Relaxed structures from a DFT study of Si(CH3)3 adsorbed on Ru(0001)

They can include metastable forms and reference structures, such as a clean host or a free molecule. Learned potentials proposed many of the starting structures, and made any amorphous part.

A slab (C3H9Ru64Si), relaxed in rev-vdW-DF2 with the first 32 atoms held:
77
Lattice="10.8425 0 0 -5.4212 9.3898 0 0 0 25" pbc="T T F"
Ru 0 1.565 6
Ru 2.711 1.565 6
Ru 5.421 1.565 6
Ru 8.132 1.565 6
Ru -1.355 3.912 6
Ru 1.355 3.912 6
Ru 4.066 3.912 6
Ru 6.777 3.912 6
Ru -2.711 6.26 6
Ru 0 6.26 6
Ru 2.711 6.26 6
Ru 5.421 6.26 6
Ru -4.066 8.607 6
Ru -1.355 8.607 6
Ru 1.355 8.607 6
Ru 4.066 8.607 6
Ru 1.355 0.783 8.138
Ru 4.066 0.783 8.138
Ru 6.777 0.783 8.138
Ru 9.487 0.783 8.138
Ru 0 3.13 8.138
Ru 2.711 3.13 8.138
Ru 5.421 3.13 8.138
Ru 8.132 3.13 8.138
Ru -1.355 5.477 8.138
Ru 1.355 5.477 8.138
Ru 4.066 5.477 8.138
Ru 6.777 5.477 8.138
Ru -2.711 7.825 8.138
Ru 0 7.825 8.138
Ru 2.711 7.825 8.138
Ru 5.421 7.825 8.138
Ru 2.72 6.253 10.248
Ru 1.361 8.606 10.245
Ru 0.008 1.558 10.274
Ru 2.714 1.559 10.273
Ru 5.428 1.564 10.27
Ru 8.135 1.557 10.271
Ru -1.346 3.906 10.259
Ru 1.359 3.907 10.271
Ru 4.075 3.905 10.27
Ru 6.786 3.91 10.275
Ru -2.704 6.259 10.26
Ru 0.008 6.256 10.26
Ru 5.422 6.257 10.271
Ru -4.061 8.606 10.274
Ru -1.353 8.601 10.272
Ru 4.067 8.601 10.296
Ru 1.394 0.804 12.329
Ru 4.066 0.776 12.33
Ru 6.751 0.781 12.323
Ru 2.709 3.127 12.331
Ru 5.43 3.13 12.331
Ru 0.027 3.155 12.323
Ru 8.119 3.155 12.317
Ru 4.055 5.447 12.324
Ru 6.796 5.448 12.317
Ru -1.357 5.475 12.33
Ru 1.36 5.484 12.324
Ru -2.672 7.827 12.322
Ru 0.011 7.82 12.324
Ru 9.486 0.799 12.404
Ru 2.688 7.806 12.359
Ru 5.439 7.812 12.408
H 9.607 1.748 14.221
H 6.343 7.446 14.209
Si 3.778 8.425 14.457
C 9.351 0.901 14.931
C 5.483 7.646 14.924
H 8.397 1.211 15.381
H 5.289 6.665 15.381
H 10.168 0.97 15.668
H 2.534 6.654 15.721
H 1.629 8.188 15.724
H 5.95 8.328 15.653
C 2.631 7.746 15.809
H 3.051 7.991 16.8

A slab (C3H9Ru64Si), relaxed in rev-vdW-DF2 with the first 32 atoms held:
77
Lattice="10.8425 0 0 -5.4212 9.3898 0 0 0 25" pbc="T T F"
Ru 0 1.565 6
Ru 2.711 1.565 6
Ru 5.421 1.565 6
Ru 8.132 1.565 6
Ru -1.355 3.912 6
Ru 1.355 3.912 6
Ru 4.066 3.912 6
Ru 6.777 3.912 6
Ru -2.711 6.26 6
Ru 0 6.26 6
Ru 2.711 6.26 6
Ru 5.421 6.26 6
Ru -4.066 8.607 6
Ru -1.355 8.607 6
Ru 1.355 8.607 6
Ru 4.066 8.607 6
Ru 1.355 0.783 8.138
Ru 4.066 0.783 8.138
Ru 6.777 0.783 8.138
Ru 9.487 0.783 8.138
Ru 0 3.13 8.138
Ru 2.711 3.13 8.138
Ru 5.421 3.13 8.138
Ru 8.132 3.13 8.138
Ru -1.355 5.477 8.138
Ru 1.355 5.477 8.138
Ru 4.066 5.477 8.138
Ru 6.777 5.477 8.138
Ru -2.711 7.825 8.138
Ru 0 7.825 8.138
Ru 2.711 7.825 8.138
Ru 5.421 7.825 8.138
Ru 4.066 8.608 10.233
Ru 0.011 1.555 10.267
Ru 2.717 1.557 10.261
Ru 5.426 1.563 10.274
Ru 8.14 1.565 10.271
Ru -1.349 3.916 10.266
Ru 1.365 3.907 10.265
Ru 4.076 3.911 10.261
Ru 6.788 3.905 10.273
Ru -2.703 6.255 10.286
Ru 0 6.253 10.266
Ru 2.725 6.255 10.267
Ru 5.43 6.26 10.276
Ru -4.061 8.6 10.276
Ru -1.344 8.601 10.272
Ru 1.359 8.6 10.271
Ru 1.349 0.807 12.328
Ru 4.084 0.809 12.322
Ru 6.78 0.781 12.329
Ru 9.498 0.781 12.323
Ru 0.003 3.132 12.33
Ru 2.718 3.126 12.33
Ru 5.408 3.101 12.322
Ru 8.159 3.097 12.324
Ru -1.311 5.451 12.326
Ru 1.355 5.474 12.33
Ru 4.041 5.471 12.327
Ru 0.043 7.818 12.324
Ru 2.718 7.816 12.323
Ru 6.763 5.449 12.403
Ru 5.42 7.826 12.352
Ru -2.692 7.851 12.403
H 6.912 4.514 14.237
H -1.797 8.189 14.226
Si 6.489 7.215 14.467
C 6.642 5.354 14.948
C -2.656 7.997 14.941
H 5.687 5.035 15.388
H -2.85 8.982 15.391
H 7.452 5.29 15.693
H -2.192 7.32 15.677
H 4.317 7.458 15.698
H 5.218 8.994 15.695
C 5.318 7.903 15.793
H 5.723 7.668 16.793

A slab (C3H9Ru64Si), relaxed in rev-vdW-DF2 with the first 32 atoms held:
77
Lattice="10.8425 0 0 -5.4212 9.3898 0 0 0 25" pbc="T T F"
Ru 0 1.565 6
Ru 2.711 1.565 6
Ru 5.421 1.565 6
Ru 8.132 1.565 6
Ru -1.355 3.912 6
Ru 1.355 3.912 6
Ru 4.066 3.912 6
Ru 6.777 3.912 6
Ru -2.711 6.26 6
Ru 0 6.26 6
Ru 2.711 6.26 6
Ru 5.421 6.26 6
Ru -4.066 8.607 6
Ru -1.355 8.607 6
Ru 1.355 8.607 6
Ru 4.066 8.607 6
Ru 1.355 0.783 8.138
Ru 4.066 0.783 8.138
Ru 6.777 0.783 8.138
Ru 9.487 0.783 8.138
Ru 0 3.13 8.138
Ru 2.711 3.13 8.138
Ru 5.421 3.13 8.138
Ru 8.132 3.13 8.138
Ru -1.355 5.477 8.138
Ru 1.355 5.477 8.138
Ru 4.066 5.477 8.138
Ru 6.777 5.477 8.138
Ru -2.711 7.825 8.138
Ru 0 7.825 8.138
Ru 2.711 7.825 8.138
Ru 5.421 7.825 8.138
Ru 0.003 1.558 10.247
Ru 1.362 3.913 10.246
Ru 2.716 1.562 10.262
Ru 5.429 1.564 10.258
Ru 8.143 1.562 10.272
Ru -1.345 3.906 10.296
Ru 4.077 3.906 10.273
Ru 6.784 3.91 10.272
Ru -2.705 6.254 10.273
Ru 0.008 6.252 10.272
Ru 2.717 6.258 10.267
Ru 5.432 6.254 10.275
Ru -4.055 8.6 10.273
Ru -1.351 8.601 10.258
Ru 1.358 8.606 10.276
Ru 4.071 8.602 10.267
Ru 1.358 0.789 12.324
Ru 4.069 0.781 12.33
Ru 6.764 0.752 12.318
Ru 9.502 0.754 12.323
Ru 2.706 3.125 12.324
Ru 5.391 3.132 12.321
Ru 1.388 5.479 12.323
Ru 4.071 5.471 12.33
Ru 6.745 5.496 12.327
Ru -2.727 7.849 12.322
Ru 2.711 7.825 12.33
Ru 5.429 7.824 12.331
Ru 0.019 7.851 12.318
Ru 0.032 3.111 12.357
Ru 8.119 3.116 12.408
Ru -1.349 5.495 12.409
H 7.213 2.755 14.217
H -1.459 6.45 14.226
Si -1.061 3.732 14.453
C 8.075 2.957 14.926
C -1.211 5.598 14.933
H 8.271 1.978 15.386
H -0.256 5.902 15.385
H 0.176 1.954 15.712
H 1.088 3.484 15.722
H 7.613 3.643 15.654
H -2.028 5.667 15.67
C 0.083 3.045 15.803
H -0.336 3.289 16.795

A slab (C3H9Ru64Si), relaxed in rev-vdW-DF2 with the first 32 atoms held:
77
Lattice="10.8425 0 0 -5.4212 9.3898 0 0 0 25" pbc="T T F"
Ru 0 1.565 6
Ru 2.711 1.565 6
Ru 5.421 1.565 6
Ru 8.132 1.565 6
Ru -1.355 3.912 6
Ru 1.355 3.912 6
Ru 4.066 3.912 6
Ru 6.777 3.912 6
Ru -2.711 6.26 6
Ru 0 6.26 6
Ru 2.711 6.26 6
Ru 5.421 6.26 6
Ru -4.066 8.607 6
Ru -1.355 8.607 6
Ru 1.355 8.607 6
Ru 4.066 8.607 6
Ru 1.355 0.783 8.138
Ru 4.066 0.783 8.138
Ru 6.777 0.783 8.138
Ru 9.487 0.783 8.138
Ru 0 3.13 8.138
Ru 2.711 3.13 8.138
Ru 5.421 3.13 8.138
Ru 8.132 3.13 8.138
Ru -1.355 5.477 8.138
Ru 1.355 5.477 8.138
Ru 4.066 5.477 8.138
Ru 6.777 5.477 8.138
Ru -2.711 7.825 8.138
Ru 0 7.825 8.138
Ru 2.711 7.825 8.138
Ru 5.421 7.825 8.138
Ru 0.005 6.249 10.235
Ru 0.005 1.558 10.276
Ru 2.717 1.568 10.271
Ru 5.426 1.562 10.286
Ru 8.139 1.567 10.271
Ru -1.351 3.908 10.269
Ru 1.367 3.907 10.272
Ru 4.079 3.904 10.267
Ru 6.778 3.905 10.267
Ru -2.701 6.261 10.268
Ru 2.714 6.263 10.268
Ru 5.427 6.26 10.263
Ru -4.056 8.603 10.263
Ru -1.344 8.604 10.277
Ru 1.359 8.604 10.275
Ru 4.07 8.604 10.263
Ru 1.327 0.778 12.319
Ru 9.519 0.781 12.321
Ru 0.005 3.125 12.329
Ru 2.699 3.167 12.324
Ru 5.428 3.176 12.327
Ru 8.152 3.167 12.325
Ru -1.354 5.483 12.324
Ru 1.36 5.486 12.322
Ru 4.07 5.477 12.33
Ru 6.775 5.476 12.329
Ru -2.724 7.798 12.33
Ru 2.732 7.799 12.328
Ru 5.424 7.831 12.33
Ru 4.037 0.778 12.402
Ru 6.809 0.781 12.397
Ru 0.005 7.817 12.353
H 3.289 1.384 14.223
H 7.553 1.375 14.233
Si -0.004 9.054 14.462
C 3.894 0.747 14.939
C 6.957 0.722 14.941
H 7.708 0.047 15.379
H 3.145 0.09 15.404
H 4.255 1.495 15.664
H 6.613 1.454 15.69
H -0.911 7.071 15.699
H 0.87 7.057 15.704
C -0.015 7.701 15.794
H -0.014 8.177 16.79

A slab (C3H9Ru64Si), relaxed in rev-vdW-DF2 with the first 32 atoms held:
77
Lattice="10.8425 0 0 -5.4212 9.3898 0 0 0 25" pbc="T T F"
Ru 0 1.565 6
Ru 2.711 1.565 6
Ru 5.421 1.565 6
Ru 8.132 1.565 6
Ru -1.355 3.912 6
Ru 1.355 3.912 6
Ru 4.066 3.912 6
Ru 6.777 3.912 6
Ru -2.711 6.26 6
Ru 0 6.26 6
Ru 2.711 6.26 6
Ru 5.421 6.26 6
Ru -4.066 8.607 6
Ru -1.355 8.607 6
Ru 1.355 8.607 6
Ru 4.066 8.607 6
Ru 1.355 0.783 8.138
Ru 4.066 0.783 8.138
Ru 6.777 0.783 8.138
Ru 9.487 0.783 8.138
Ru 0 3.13 8.138
Ru 2.711 3.13 8.138
Ru 5.421 3.13 8.138
Ru 8.132 3.13 8.138
Ru -1.355 5.477 8.138
Ru 1.355 5.477 8.138
Ru 4.066 5.477 8.138
Ru 6.777 5.477 8.138
Ru -2.711 7.825 8.138
Ru 0 7.825 8.138
Ru 2.711 7.825 8.138
Ru 5.421 7.825 8.138
Ru 8.138 1.564 10.245
Ru 4.075 8.601 10.248
Ru 0.001 1.559 10.296
Ru 2.716 1.563 10.274
Ru 5.424 1.558 10.272
Ru -1.352 3.905 10.271
Ru 1.364 3.905 10.274
Ru 4.069 3.906 10.273
Ru 6.783 3.911 10.27
Ru -2.701 6.258 10.275
Ru 0.009 6.253 10.259
Ru 2.714 6.255 10.271
Ru 5.431 6.253 10.27
Ru -4.065 8.605 10.271
Ru -1.349 8.607 10.26
Ru 1.363 8.603 10.26
Ru 4.105 0.785 12.322
Ru 6.787 0.778 12.324
Ru 5.422 3.124 12.33
Ru 8.107 3.129 12.323
Ru 2.749 3.151 12.329
Ru -1.368 5.503 12.318
Ru 1.382 5.502 12.323
Ru 4.064 5.475 12.331
Ru 6.785 5.478 12.331
Ru -2.692 7.796 12.317
Ru -0.002 7.823 12.33
Ru 2.715 7.832 12.324
Ru 5.41 7.795 12.324
Ru 1.373 0.769 12.408
Ru 9.464 0.764 12.358
Ru -0.001 3.147 12.405
H 2.281 0.403 14.212
H 0.11 4.098 14.228
Si -0.287 1.383 14.456
C 1.422 0.61 14.925
C -0.143 3.248 14.935
H -1.099 3.553 15.384
H -4.192 9.024 15.391
H 1.889 1.299 15.647
H 8.407 1.132 15.723
H 0.671 3.317 15.675
H 3.9 8.993 15.716
C 9.412 0.695 15.807
H 9.83 0.941 16.798
